Relaxed crystal structures

CaPd2Au3 (P6/mmm), relaxed in r2SCAN:
{"group": "P6/mmm", "cell": {"a": 5.462, "c": 4.541}, "sites": [["Ca", "1a", 0, 0, 0], ["Pd", "2c", "1/3", "2/3", 0], ["Au", "3g", 0.5, 0, 0.5]]}

CaPt2Au3 (P6/mmm), relaxed in r2SCAN:
{"group": "P6/mmm", "cell": {"a": 5.477, "c": 4.53}, "sites": [["Ca", "1a", 0, 0, 0], ["Pt", "2c", "1/3", "2/3", 0], ["Au", "3g", 0.5, 0, 0.5]]}

CaPt3Au2 (P6/mmm), relaxed in r2SCAN:
{"group": "P6/mmm", "cell": {"a": 5.401, "c": 4.525}, "sites": [["Ca", "1a", 0, 0, 0], ["Au", "2c", "1/3", "2/3", 0], ["Pt", "3g", 0.5, 0, 0.5]]}

CaAg2Au3 (P6/mmm), relaxed in r2SCAN:
{"group": "P6/mmm", "cell": {"a": 5.562, "c": 4.624}, "sites": [["Ca", "1a", 0, 0, 0], ["Ag", "2c", "1/3", "2/3", 0], ["Au", "3g", 0.5, 0, 0.5]]}

Li5Ca (P6/mmm), relaxed in r2SCAN:
{"group": "P6/mmm", "cell": {"a": 6.051, "c": 4.748}, "sites": [["Ca", "1a", 0, 0, 0], ["Li", "2c", "1/3", "2/3", 0], ["Li", "3g", 0.5, 0, 0.5]]}

CaCu2Au3 (P6/mmm), relaxed in r2SCAN:
{"group": "P6/mmm", "cell": {"a": 5.572, "c": 4.119}, "sites": [["Ca", "1a", 0, 0, 0], ["Cu", "2c", "1/3", "2/3", 0], ["Au", "3g", 0.5, 0, 0.5]]}

Li2CaMg3 (P6/mmm), relaxed in r2SCAN:
{"group": "P6/mmm", "cell": {"a": 6.113, "c": 4.714}, "sites": [["Ca", "1a", 0, 0, 0], ["Li", "2c", "1/3", "2/3", 0], ["Mg", "3g", 0.5, 0, 0.5]]}
